Relaxed structures from a DFT study of CF3COOH adsorbed on TiN(111), with a full layer of NH in the places of the next N

They can include metastable forms and reference structures, such as a clean host or a free molecule. Learned potentials proposed many of the starting structures, and made any amorphous part.

A slab (C2F3H13N48O14Ti48), relaxed in r2SCAN+rVV10 with the first 48 atoms held:
128
Lattice="10.3475 0 0 -5.1737 8.9612 0 0 0 31" pbc="T T F"
O 1.725 0 5
O 6.898 0 5
O -0.862 1.494 5
O 4.311 1.494 5
O 1.725 2.987 5
O 6.898 2.987 5
O -0.862 4.481 5
O 4.311 4.481 5
O -3.449 5.974 5
O 1.725 5.974 5
O -0.862 7.468 5
O 4.311 7.468 5
Ti 3.449 0 5.95
Ti 8.623 0 5.95
Ti 0.862 1.494 5.95
Ti 6.036 1.494 5.95
Ti -1.725 2.987 5.95
Ti 3.449 2.987 5.95
Ti 0.862 4.481 5.95
Ti 6.036 4.481 5.95
Ti -1.725 5.974 5.95
Ti 3.449 5.974 5.95
Ti -4.311 7.468 5.95
Ti 0.862 7.468 5.95
N 0 0 7.17
N 5.174 0 7.17
N 2.587 1.494 7.17
N 7.761 1.494 7.17
N 0 2.987 7.17
N 5.174 2.987 7.17
N -2.587 4.481 7.17
N 2.587 4.481 7.17
N 0 5.974 7.17
N 5.174 5.974 7.17
N -2.587 7.468 7.17
N 2.587 7.468 7.17
Ti 1.725 0 8.389
Ti 6.898 0 8.389
Ti -0.862 1.494 8.389
Ti 4.311 1.494 8.389
Ti 1.725 2.987 8.389
Ti 6.898 2.987 8.389
Ti -0.862 4.481 8.389
Ti 4.311 4.481 8.389
Ti -3.449 5.974 8.389
Ti 1.725 5.974 8.389
Ti -0.862 7.468 8.389
Ti 4.311 7.468 8.389
N 3.449 -0.001 9.612
N 8.623 0 9.613
N 0.862 1.492 9.612
N 6.036 1.493 9.608
N -1.724 2.987 9.609
N 3.448 2.987 9.61
N 0.864 4.481 9.611
N 6.036 4.481 9.609
N -1.723 5.975 9.609
N 3.449 5.975 9.612
N -4.312 7.469 9.611
N 0.864 7.468 9.612
Ti 5.176 0.002 10.832
Ti 2.586 1.495 10.835
Ti 7.757 1.501 10.834
Ti -0.001 2.987 10.833
Ti 5.171 2.985 10.826
Ti -2.582 4.483 10.826
Ti 2.589 4.478 10.837
Ti -0.001 5.976 10.834
Ti 5.173 5.978 10.835
Ti -2.583 7.466 10.834
Ti 2.591 7.465 10.843
Ti -5.172 8.958 10.844
N 6.897 2.99 12.045
N 4.306 4.481 12.046
N -3.446 5.979 12.044
N 6.897 0.002 12.05
N -0.863 1.496 12.05
N 4.312 1.494 12.052
N 1.725 2.988 12.052
N -0.862 4.481 12.052
N 1.729 5.972 12.055
N -0.863 7.468 12.052
N 4.314 7.462 12.065
N -3.449 8.958 12.054
Ti 6.045 4.469 13.23
Ti 3.444 -0.001 13.287
Ti 8.623 0.009 13.285
Ti 0.867 1.506 13.282
Ti 6.035 1.494 13.289
Ti -1.72 2.992 13.289
Ti 3.459 2.991 13.289
Ti 0.871 4.488 13.287
Ti -1.728 5.971 13.289
Ti 3.453 5.979 13.307
Ti -4.309 7.475 13.3
Ti 0.857 7.473 13.281
N 0.002 0.013 14.35
N 5.173 0 14.355
N 2.587 1.495 14.354
N 7.76 1.496 14.356
N 0 2.989 14.355
N 5.179 2.995 14.35
N 2.59 4.479 14.363
N 7.75 4.482 14.351
N -0.001 5.975 14.353
N 5.165 5.991 14.4
N -2.588 7.464 14.363
N 2.577 7.473 14.351
H 5.498 5.473 15.217
H -0.001 0.065 15.363
H 2.586 1.489 15.368
H 7.753 1.491 15.371
H -0.009 2.987 15.37
H 5.204 3.005 15.366
H 2.596 4.459 15.378
H 7.715 4.464 15.366
H -0.014 5.966 15.367
H -2.587 7.434 15.378
H 2.514 7.495 15.364
H -0.011 8.956 15.37
H 4.646 6.861 15.728
O 4.471 7.194 16.688
O 5.701 5.396 17.303
C 5.058 6.391 17.541
C 4.829 6.887 18.987
F 5.348 8.117 19.143
F 3.517 6.955 19.259
F 5.4 6.076 19.869

A slab (C2F3H13N48O14Ti48), relaxed in r2SCAN+rVV10 with the first 48 atoms held:
128
Lattice="10.3475 0 0 -5.1737 8.9612 0 0 0 31" pbc="T T F"
O 1.725 0 5
O 6.898 0 5
O -0.862 1.494 5
O 4.311 1.494 5
O 1.725 2.987 5
O 6.898 2.987 5
O -0.862 4.481 5
O 4.311 4.481 5
O -3.449 5.974 5
O 1.725 5.974 5
O -0.862 7.468 5
O 4.311 7.468 5
Ti 3.449 0 5.95
Ti 8.623 0 5.95
Ti 0.862 1.494 5.95
Ti 6.036 1.494 5.95
Ti -1.725 2.987 5.95
Ti 3.449 2.987 5.95
Ti 0.862 4.481 5.95
Ti 6.036 4.481 5.95
Ti -1.725 5.974 5.95
Ti 3.449 5.974 5.95
Ti -4.311 7.468 5.95
Ti 0.862 7.468 5.95
N 0 0 7.17
N 5.174 0 7.17
N 2.587 1.494 7.17
N 7.761 1.494 7.17
N 0 2.987 7.17
N 5.174 2.987 7.17
N -2.587 4.481 7.17
N 2.587 4.481 7.17
N 0 5.974 7.17
N 5.174 5.974 7.17
N -2.587 7.468 7.17
N 2.587 7.468 7.17
Ti 1.725 0 8.389
Ti 6.898 0 8.389
Ti -0.862 1.494 8.389
Ti 4.311 1.494 8.389
Ti 1.725 2.987 8.389
Ti 6.898 2.987 8.389
Ti -0.862 4.481 8.389
Ti 4.311 4.481 8.389
Ti -3.449 5.974 8.389
Ti 1.725 5.974 8.389
Ti -0.862 7.468 8.389
Ti 4.311 7.468 8.389
N 3.449 0 9.612
N 8.624 0 9.611
N 0.863 1.493 9.611
N 6.038 1.493 9.61
N -1.724 2.987 9.611
N 3.449 2.986 9.609
N 0.861 4.482 9.609
N 6.037 4.481 9.609
N -1.725 5.976 9.612
N 3.449 5.976 9.609
N -4.311 7.467 9.613
N 0.862 7.469 9.612
Ti 0.005 0.004 10.842
Ti 5.176 0.003 10.837
Ti 2.587 1.491 10.835
Ti 7.763 1.494 10.835
Ti 0.001 2.993 10.834
Ti 5.178 2.987 10.828
Ti -2.588 4.481 10.832
Ti 2.584 4.485 10.826
Ti 0 5.975 10.833
Ti 5.171 5.968 10.834
Ti -2.586 7.474 10.844
Ti 2.587 7.468 10.832
N 4.314 1.488 12.048
N 1.72 2.987 12.043
N 4.311 4.479 12.045
N 6.898 5.973 12.05
N 4.31 7.465 12.049
N 1.729 0.005 12.065
N 6.898 0 12.052
N -0.861 1.496 12.053
N 6.899 2.988 12.052
N -0.861 4.48 12.051
N 1.725 5.974 12.051
N -0.863 7.475 12.056
Ti 3.463 3.004 13.232
Ti 3.449 0.008 13.313
Ti 8.616 -0.001 13.282
Ti 0.857 1.493 13.293
Ti 6.035 1.504 13.289
Ti -1.714 2.986 13.288
Ti 0.873 4.482 13.287
Ti 6.045 4.484 13.289
Ti -1.718 5.972 13.28
Ti 3.449 5.976 13.289
Ti -4.312 7.468 13.285
Ti 0.857 7.474 13.287
N 5.168 2.989 14.35
N 5.161 8.955 14.348
N 5.176 0.003 14.364
N 2.575 1.48 14.402
N 7.761 1.493 14.354
N 0.006 2.988 14.363
N -2.584 4.482 14.355
N 2.592 4.47 14.351
N 0.001 5.973 14.353
N 5.174 5.973 14.356
N -2.586 7.457 14.352
N 2.586 7.466 14.355
H 2.766 2.062 15.22
H 5.176 0.006 15.379
H 7.756 1.485 15.368
H 0.032 3 15.377
H 5.137 2.999 15.365
H 2.593 4.446 15.367
H 7.764 4.466 15.37
H 0.003 5.952 15.367
H 5.164 5.964 15.37
H -2.586 7.37 15.363
H 2.578 7.45 15.369
H 5.116 8.918 15.361
H 2.125 0.564 15.732
O 1.892 0.247 16.684
O 2.378 2.375 17.282
C 2.007 1.251 17.519
F 0.269 0.473 18.927
C 1.568 0.819 18.937
F -2.899 8.72 19.353
F 1.731 1.805 19.81

A slab (C2F3H13N48O14Ti48), relaxed in r2SCAN+rVV10 with the first 48 atoms held:
128
Lattice="10.3475 0 0 -5.1737 8.9612 0 0 0 31" pbc="T T F"
O 1.725 0 5
O 6.898 0 5
O -0.862 1.494 5
O 4.311 1.494 5
O 1.725 2.987 5
O 6.898 2.987 5
O -0.862 4.481 5
O 4.311 4.481 5
O -3.449 5.974 5
O 1.725 5.974 5
O -0.862 7.468 5
O 4.311 7.468 5
Ti 3.449 0 5.95
Ti 8.623 0 5.95
Ti 0.862 1.494 5.95
Ti 6.036 1.494 5.95
Ti -1.725 2.987 5.95
Ti 3.449 2.987 5.95
Ti 0.862 4.481 5.95
Ti 6.036 4.481 5.95
Ti -1.725 5.974 5.95
Ti 3.449 5.974 5.95
Ti -4.311 7.468 5.95
Ti 0.862 7.468 5.95
N 0 0 7.17
N 5.174 0 7.17
N 2.587 1.494 7.17
N 7.761 1.494 7.17
N 0 2.987 7.17
N 5.174 2.987 7.17
N -2.587 4.481 7.17
N 2.587 4.481 7.17
N 0 5.974 7.17
N 5.174 5.974 7.17
N -2.587 7.468 7.17
N 2.587 7.468 7.17
Ti 1.725 0 8.389
Ti 6.898 0 8.389
Ti -0.862 1.494 8.389
Ti 4.311 1.494 8.389
Ti 1.725 2.987 8.389
Ti 6.898 2.987 8.389
Ti -0.862 4.481 8.389
Ti 4.311 4.481 8.389
Ti -3.449 5.974 8.389
Ti 1.725 5.974 8.389
Ti -0.862 7.468 8.389
Ti 4.311 7.468 8.389
N 3.45 -0.001 9.61
N 8.624 0 9.611
N 0.861 1.495 9.609
N 6.037 1.494 9.609
N -1.725 2.989 9.612
N 3.449 2.989 9.609
N 0.862 4.482 9.612
N 6.036 4.48 9.613
N -1.725 5.974 9.612
N 3.45 5.974 9.611
N -4.311 7.467 9.611
N 0.864 7.467 9.611
Ti 0.001 0.006 10.833
Ti 5.177 -0.001 10.829
Ti 2.584 1.497 10.826
Ti 7.76 1.494 10.832
Ti 0.001 2.987 10.833
Ti 5.171 2.98 10.834
Ti -2.586 4.487 10.845
Ti 2.587 4.481 10.831
Ti 0.002 5.978 10.839
Ti 5.179 5.978 10.841
Ti -2.586 7.465 10.835
Ti 2.59 7.468 10.835
N 1.721 -0.001 12.043
N 4.311 1.491 12.046
N 6.898 2.986 12.05
N 4.31 4.478 12.048
N -0.86 7.463 12.05
N 6.899 0.001 12.052
N -0.861 1.493 12.05
N 1.725 2.987 12.051
N -0.864 4.489 12.058
N -3.444 5.98 12.065
N 1.724 5.974 12.052
N 4.313 7.47 12.052
Ti 3.465 0.017 13.233
Ti 0.872 1.494 13.284
Ti 6.047 1.498 13.289
Ti -1.718 2.986 13.28
Ti 3.45 2.988 13.289
Ti 0.858 4.486 13.288
Ti 6.036 4.481 13.282
Ti -1.725 5.985 13.318
Ti 3.442 5.972 13.281
Ti 0.863 7.478 13.289
Ti 6.027 7.466 13.289
Ti 3.461 8.96 13.289
N 5.17 0.002 14.35
N 5.159 5.967 14.343
N 0.007 0 14.361
N 2.591 1.482 14.352
N 7.764 1.495 14.355
N 0.002 2.985 14.352
N 5.175 2.987 14.355
N 2.587 4.478 14.355
N 7.761 4.471 14.352
N 0.004 5.977 14.364
N -2.6 7.453 14.412
N 2.587 7.467 14.353
H -2.455 8.074 15.21
H 0.052 0.022 15.375
H 5.148 0.013 15.365
H 2.573 1.466 15.368
H 7.769 1.479 15.37
H 0.006 2.96 15.367
H 5.166 2.98 15.37
H 7.754 4.382 15.363
H 2.58 4.466 15.37
H 5.124 5.918 15.355
H 0.004 5.981 15.379
H 2.592 7.455 15.368
H -3.003 6.553 15.725
O -3.332 6.237 16.659
O -3.289 8.437 17.188
C -3.578 7.284 17.404
F 4.701 6.536 18.24
C 5.944 6.877 18.644
F 6.475 5.823 19.273
F -4.51 7.879 19.508

A slab (C2F3H13N48O14Ti48), relaxed in r2SCAN+rVV10 with the first 48 atoms held:
128
Lattice="10.3475 0 0 -5.1737 8.9612 0 0 0 31" pbc="T T F"
O 1.725 0 5
O 6.898 0 5
O -0.862 1.494 5
O 4.311 1.494 5
O 1.725 2.987 5
O 6.898 2.987 5
O -0.862 4.481 5
O 4.311 4.481 5
O -3.449 5.974 5
O 1.725 5.974 5
O -0.862 7.468 5
O 4.311 7.468 5
Ti 3.449 0 5.95
Ti 8.623 0 5.95
Ti 0.862 1.494 5.95
Ti 6.036 1.494 5.95
Ti -1.725 2.987 5.95
Ti 3.449 2.987 5.95
Ti 0.862 4.481 5.95
Ti 6.036 4.481 5.95
Ti -1.725 5.974 5.95
Ti 3.449 5.974 5.95
Ti -4.311 7.468 5.95
Ti 0.862 7.468 5.95
N 0 0 7.17
N 5.174 0 7.17
N 2.587 1.494 7.17
N 7.761 1.494 7.17
N 0 2.987 7.17
N 5.174 2.987 7.17
N -2.587 4.481 7.17
N 2.587 4.481 7.17
N 0 5.974 7.17
N 5.174 5.974 7.17
N -2.587 7.468 7.17
N 2.587 7.468 7.17
Ti 1.725 0 8.389
Ti 6.898 0 8.389
Ti -0.862 1.494 8.389
Ti 4.311 1.494 8.389
Ti 1.725 2.987 8.389
Ti 6.898 2.987 8.389
Ti -0.862 4.481 8.389
Ti 4.311 4.481 8.389
Ti -3.449 5.974 8.389
Ti 1.725 5.974 8.389
Ti -0.862 7.468 8.389
Ti 4.311 7.468 8.389
N 3.449 0.001 9.609
N 8.624 0 9.611
N 0.862 1.494 9.612
N 6.038 1.495 9.609
N -1.723 2.987 9.612
N 3.449 2.988 9.612
N 0.862 4.481 9.613
N 6.036 4.48 9.612
N -1.724 5.973 9.608
N 3.448 5.973 9.612
N 0.863 7.468 9.609
N 6.034 7.467 9.609
Ti 5.178 0.003 10.827
Ti 2.586 1.497 10.835
Ti 7.76 1.495 10.834
Ti 0.004 2.985 10.843
Ti 5.177 2.986 10.835
Ti -2.585 4.483 10.832
Ti 2.588 4.477 10.844
Ti -0.004 5.982 10.834
Ti 5.173 5.976 10.835
Ti -2.59 7.465 10.826
Ti 2.586 7.468 10.833
Ti -5.172 8.958 10.837
N 1.719 0.001 12.045
N 4.314 1.499 12.044
N -0.863 7.471 12.045
N 6.898 0.001 12.052
N -0.858 1.492 12.054
N 1.728 2.982 12.065
N 6.898 2.987 12.052
N -0.863 4.483 12.05
N 4.312 4.477 12.055
N -3.449 5.974 12.052
N 1.724 5.976 12.051
N 4.312 7.468 12.052
Ti -1.715 8.95 13.229
Ti 8.632 0.008 13.287
Ti 0.864 1.498 13.304
Ti 6.033 1.49 13.289
Ti 3.451 2.993 13.302
Ti 8.618 2.993 13.282
Ti 0.862 4.489 13.285
Ti 6.031 4.48 13.286
Ti -1.725 5.976 13.289
Ti 3.454 5.986 13.282
Ti -4.301 7.472 13.289
Ti 0.867 7.473 13.289
N 5.164 0.001 14.35
N 2.577 1.51 14.4
N 7.76 1.495 14.353
N -0.01 2.992 14.351
N 5.174 2.984 14.363
N -2.587 4.481 14.355
N 2.588 4.493 14.351
N -0.001 5.976 14.357
N 5.175 5.976 14.354
N -2.582 7.477 14.351
N 2.588 7.469 14.355
N -5.17 8.96 14.363
H 2.882 0.972 15.215
H 7.749 1.485 15.368
H -0.068 3.013 15.363
H 5.174 2.958 15.378
H 2.587 4.547 15.364
H 7.75 4.477 15.37
H -0.008 5.972 15.371
H 5.174 5.971 15.368
H -2.559 7.489 15.366
H 2.579 7.468 15.37
H -0.047 8.94 15.365
H 5.186 8.938 15.378
H 2.07 2.38 15.727
O 1.88 2.701 16.69
O 2.95 0.801 17.297
C 2.364 1.829 17.541
C 2.084 2.284 18.991
F 0.761 2.385 19.2
F 2.632 3.488 19.22
F 2.583 1.421 19.868

A slab (C2F3H13N48O14Ti48), relaxed in r2SCAN+rVV10 with the first 48 atoms held:
128
Lattice="10.3475 0 0 -5.1737 8.9612 0 0 0 31" pbc="T T F"
O 1.725 0 5
O 6.898 0 5
O -0.862 1.494 5
O 4.311 1.494 5
O 1.725 2.987 5
O 6.898 2.987 5
O -0.862 4.481 5
O 4.311 4.481 5
O -3.449 5.974 5
O 1.725 5.974 5
O -0.862 7.468 5
O 4.311 7.468 5
Ti 3.449 0 5.95
Ti 8.623 0 5.95
Ti 0.862 1.494 5.95
Ti 6.036 1.494 5.95
Ti -1.725 2.987 5.95
Ti 3.449 2.987 5.95
Ti 0.862 4.481 5.95
Ti 6.036 4.481 5.95
Ti -1.725 5.974 5.95
Ti 3.449 5.974 5.95
Ti -4.311 7.468 5.95
Ti 0.862 7.468 5.95
N 0 0 7.17
N 5.174 0 7.17
N 2.587 1.494 7.17
N 7.761 1.494 7.17
N 0 2.987 7.17
N 5.174 2.987 7.17
N -2.587 4.481 7.17
N 2.587 4.481 7.17
N 0 5.974 7.17
N 5.174 5.974 7.17
N -2.587 7.468 7.17
N 2.587 7.468 7.17
Ti 1.725 0 8.389
Ti 6.898 0 8.389
Ti -0.862 1.494 8.389
Ti 4.311 1.494 8.389
Ti 1.725 2.987 8.389
Ti 6.898 2.987 8.389
Ti -0.862 4.481 8.389
Ti 4.311 4.481 8.389
Ti -3.449 5.974 8.389
Ti 1.725 5.974 8.389
Ti -0.862 7.468 8.389
Ti 4.311 7.468 8.389
N 3.45 0 9.609
N 8.623 0 9.613
N 0.862 1.494 9.609
N 6.037 1.494 9.611
N 3.449 2.99 9.609
N 8.622 2.986 9.612
N 0.862 4.482 9.612
N 6.035 4.48 9.612
N -1.724 5.973 9.61
N 3.449 5.976 9.612
N -4.312 7.468 9.608
N 0.863 7.468 9.612
Ti 0.009 0.001 10.834
Ti 5.177 0 10.835
Ti 2.587 1.499 10.826
Ti 7.757 1.493 10.844
Ti 0.001 2.987 10.833
Ti 5.17 2.99 10.834
Ti -2.586 4.481 10.835
Ti 2.588 4.481 10.834
Ti -0.003 5.975 10.838
Ti 5.175 5.977 10.832
Ti -2.587 7.465 10.827
Ti 2.583 7.47 10.843
N 1.728 0.001 12.045
N 4.315 1.498 12.043
N -0.859 7.463 12.046
N 6.892 0 12.065
N -0.86 1.494 12.05
N 1.725 2.987 12.052
N 6.895 2.986 12.054
N -0.862 4.481 12.052
N 4.311 4.48 12.051
N -3.449 5.974 12.052
N 1.72 5.978 12.055
N 4.313 7.468 12.05
Ti 3.434 0.001 13.23
Ti 8.63 0.005 13.285
Ti 0.865 1.499 13.289
Ti 6.043 1.5 13.298
Ti -1.715 2.997 13.282
Ti 3.448 2.982 13.289
Ti 0.865 4.492 13.287
Ti 6.038 4.476 13.287
Ti -1.726 5.984 13.289
Ti 3.456 5.972 13.281
Ti -4.311 7.467 13.289
Ti 0.863 7.474 13.308
N 7.771 1.502 14.35
N 0.002 0 14.356
N 5.193 0.002 14.4
N 2.594 1.485 14.351
N 0.002 2.988 14.355
N 5.171 2.984 14.363
N -2.586 4.482 14.354
N 2.589 4.48 14.353
N -0.003 5.976 14.363
N 5.174 5.974 14.355
N -2.583 7.476 14.35
N 2.596 7.462 14.352
H 4.578 0.055 15.216
H 2.598 1.448 15.366
H 7.816 1.522 15.363
H 0.005 2.979 15.37
H 5.142 2.968 15.378
H 2.587 4.463 15.367
H 7.756 4.476 15.368
H -0.022 5.97 15.378
H 5.174 5.961 15.37
H 2.649 7.417 15.364
H -2.588 7.502 15.365
H 5.175 8.954 15.371
H 1.029 8.933 15.725
O 1.405 8.951 16.686
O 4.419 0.279 17.294
C 5.597 0.166 17.535
C 6.141 0.218 18.981
F 7.04 1.207 19.108
F 1.577 8.024 19.292
F 5.163 0.425 19.854

A slab (C2F3H13N48O14Ti48), relaxed in rev-vdW-DF2 with the first 48 atoms held:
128
Lattice="10.362 0 0 -5.181 8.9737 0 0 0 31.0434" pbc="T T F"
O 1.727 0 5.007
O 6.908 0 5.007
O -0.863 1.496 5.007
O 4.317 1.496 5.007
O 1.727 2.991 5.007
O 6.908 2.991 5.007
O -0.863 4.487 5.007
O 4.317 4.487 5.007
O -3.454 5.982 5.007
O 1.727 5.982 5.007
O -0.863 7.479 5.007
O 4.317 7.479 5.007
Ti 3.454 0 5.958
Ti 8.635 0 5.958
Ti 0.863 1.496 5.958
Ti 6.045 1.496 5.958
Ti -1.727 2.991 5.958
Ti 3.454 2.991 5.958
Ti 0.863 4.487 5.958
Ti 6.045 4.487 5.958
Ti -1.727 5.982 5.958
Ti 3.454 5.982 5.958
Ti -4.317 7.479 5.958
Ti 0.863 7.479 5.958
N 0 0 7.18
N 5.181 0 7.18
N 2.591 1.496 7.18
N 7.772 1.496 7.18
N 0 2.991 7.18
N 5.181 2.991 7.18
N -2.591 4.487 7.18
N 2.591 4.487 7.18
N 0 5.982 7.18
N 5.181 5.982 7.18
N -2.591 7.479 7.18
N 2.591 7.479 7.18
Ti 1.727 0 8.401
Ti 6.908 0 8.401
Ti -0.863 1.496 8.401
Ti 4.317 1.496 8.401
Ti 1.727 2.991 8.401
Ti 6.908 2.991 8.401
Ti -0.863 4.487 8.401
Ti 4.317 4.487 8.401
Ti -3.454 5.982 8.401
Ti 1.727 5.982 8.401
Ti -0.863 7.479 8.401
Ti 4.317 7.479 8.401
N 3.454 0 9.624
N 8.635 0.001 9.626
N 0.863 1.495 9.625
N 6.045 1.495 9.621
N -1.726 2.991 9.622
N 3.453 2.991 9.623
N 0.865 4.488 9.624
N 6.044 4.488 9.622
N -1.725 5.984 9.622
N 3.454 5.984 9.625
N -4.318 7.479 9.625
N 0.865 7.479 9.625
Ti 5.183 0.003 10.848
Ti 7.768 1.504 10.849
Ti 0 2.993 10.848
Ti 5.179 2.99 10.842
Ti -2.585 4.49 10.842
Ti 0 5.984 10.849
Ti 2.591 1.497 10.85
Ti 2.592 4.485 10.853
Ti 5.18 5.986 10.852
Ti -2.586 7.478 10.85
Ti 2.595 7.477 10.859
Ti -5.18 8.971 10.859
N 6.907 0.002 12.066
N -0.864 1.498 12.066
N 4.318 1.496 12.067
N 1.728 2.993 12.068
N 6.907 2.995 12.061
N -0.863 4.488 12.067
N 4.312 4.489 12.063
N -3.452 5.988 12.061
N 1.732 5.981 12.071
N -0.864 7.478 12.067
N 4.32 7.473 12.082
N -3.453 8.971 12.07
Ti 6.054 4.473 13.247
Ti 3.449 0 13.301
Ti 8.635 0.008 13.299
Ti 0.868 1.509 13.296
Ti 6.044 1.495 13.302
Ti -1.723 2.995 13.302
Ti 3.464 2.995 13.303
Ti 0.871 4.495 13.302
Ti -1.731 5.978 13.303
Ti 3.457 5.987 13.325
Ti -4.316 7.486 13.316
Ti 0.857 7.483 13.295
N 0.002 0.015 14.374
N 5.18 0 14.38
N 2.591 1.498 14.379
N 7.771 1.497 14.382
N 0 2.993 14.38
N 5.186 2.999 14.376
N 2.593 4.486 14.389
N 7.761 4.488 14.376
N -0.002 5.984 14.379
N 5.172 6.001 14.43
N -2.592 7.475 14.389
N 2.579 7.484 14.376
H 5.519 5.48 15.25
H -0.002 0.067 15.396
H 2.589 1.493 15.403
H 7.766 1.493 15.406
H -0.008 2.992 15.404
H 5.21 3.002 15.4
H 2.596 4.465 15.413
H 7.736 4.469 15.401
H -0.013 5.977 15.402
H -2.586 7.448 15.413
H 2.515 7.511 15.397
H -0.01 8.969 15.404
H 4.647 6.866 15.757
O 4.467 7.218 16.724
O 5.741 5.446 17.368
C 5.079 6.44 17.595
C 4.856 6.966 19.041
F 5.37 8.214 19.17
F 3.534 7.028 19.327
F 5.447 6.172 19.941

A slab (C2F3H13N48O14Ti48), relaxed in vdW-DF2 with the first 48 atoms held:
128
Lattice="10.6041 0 0 -5.3021 9.1834 0 0 0 31.7688" pbc="T T F"
O 1.768 0 5.124
O 7.069 0 5.124
O -0.883 1.531 5.124
O 4.418 1.531 5.124
O 1.768 3.061 5.124
O 7.069 3.061 5.124
O -0.883 4.592 5.124
O 4.418 4.592 5.124
O -3.535 6.122 5.124
O 1.768 6.122 5.124
O -0.883 7.653 5.124
O 4.418 7.653 5.124
Ti 3.534 0 6.098
Ti 8.837 0 6.098
Ti 0.883 1.531 6.098
Ti 6.186 1.531 6.098
Ti -1.768 3.061 6.098
Ti 3.534 3.061 6.098
Ti 0.883 4.592 6.098
Ti 6.186 4.592 6.098
Ti -1.768 6.122 6.098
Ti 3.534 6.122 6.098
Ti -4.418 7.653 6.098
Ti 0.883 7.653 6.098
N 0 0 7.348
N 5.302 0 7.348
N 2.651 1.531 7.348
N 7.953 1.531 7.348
N 0 3.061 7.348
N 5.302 3.061 7.348
N -2.651 4.592 7.348
N 2.651 4.592 7.348
N 0 6.122 7.348
N 5.302 6.122 7.348
N -2.651 7.653 7.348
N 2.651 7.653 7.348
Ti 1.768 0 8.597
Ti 7.069 0 8.597
Ti -0.883 1.531 8.597
Ti 4.418 1.531 8.597
Ti 1.768 3.061 8.597
Ti 7.069 3.061 8.597
Ti -0.883 4.592 8.597
Ti 4.418 4.592 8.597
Ti -3.535 6.122 8.597
Ti 1.768 6.122 8.597
Ti -0.883 7.653 8.597
Ti 4.418 7.653 8.597
N 3.534 -0.001 9.848
N 0.883 1.53 9.848
N 6.186 1.53 9.845
N -1.767 3.061 9.845
N 3.533 3.062 9.846
N 0.885 4.592 9.848
N 6.185 4.593 9.846
N -1.766 6.124 9.846
N 3.535 6.124 9.849
N -4.419 7.654 9.849
N 0.885 7.653 9.848
N 8.837 0 9.85
Ti 5.306 0.004 11.099
Ti 2.651 1.534 11.101
Ti 7.949 1.54 11.102
Ti -0.002 3.061 11.1
Ti 5.299 3.058 11.092
Ti -2.644 4.595 11.092
Ti 2.653 4.59 11.107
Ti -0.002 6.125 11.1
Ti 5.3 6.128 11.106
Ti 2.655 7.649 11.114
Ti -2.647 7.651 11.104
Ti -5.299 9.18 11.114
N 7.068 0.003 12.344
N -0.885 1.533 12.344
N 4.419 1.531 12.345
N 1.768 3.062 12.345
N 7.069 3.062 12.339
N -0.885 4.593 12.345
N 4.413 4.592 12.341
N -3.532 6.127 12.339
N 1.771 6.12 12.349
N -0.884 7.653 12.345
N -3.534 9.18 12.349
N 4.421 7.648 12.365
Ti 3.526 -0.001 13.612
Ti 8.836 0.009 13.612
Ti 0.89 1.546 13.609
Ti 6.184 1.528 13.62
Ti -1.761 3.064 13.62
Ti 3.547 3.065 13.62
Ti 0.893 4.602 13.612
Ti 6.196 4.577 13.554
Ti -1.773 6.117 13.62
Ti 3.542 6.13 13.649
Ti -4.422 7.658 13.64
Ti 0.874 7.657 13.607
N 0.002 0.016 14.691
N 5.3 -0.001 14.693
N 2.651 1.533 14.692
N 7.952 1.532 14.696
N 0.001 3.063 14.693
N 5.306 3.066 14.688
N 2.655 4.59 14.704
N 7.946 4.592 14.688
N -0.002 6.124 14.691
N 5.297 6.131 14.727
N -2.652 7.649 14.703
N 2.638 7.659 14.693
H 5.562 5.724 15.625
H 0.008 0.101 15.707
H 2.654 1.529 15.711
H 7.948 1.532 15.716
H -0.002 3.068 15.712
H 5.329 3.08 15.707
H 2.646 4.562 15.723
H 7.914 4.58 15.707
H -0.011 6.117 15.711
H -2.633 7.633 15.723
H 2.544 7.697 15.707
H -0.013 9.18 15.712
H 4.667 7.173 16.293
O 4.503 7.499 17.227
O 5.779 5.704 17.864
C 5.124 6.694 18.105
C 4.894 7.221 19.558
F 5.421 8.48 19.697
F 3.556 7.29 19.844
F 5.483 6.41 20.468
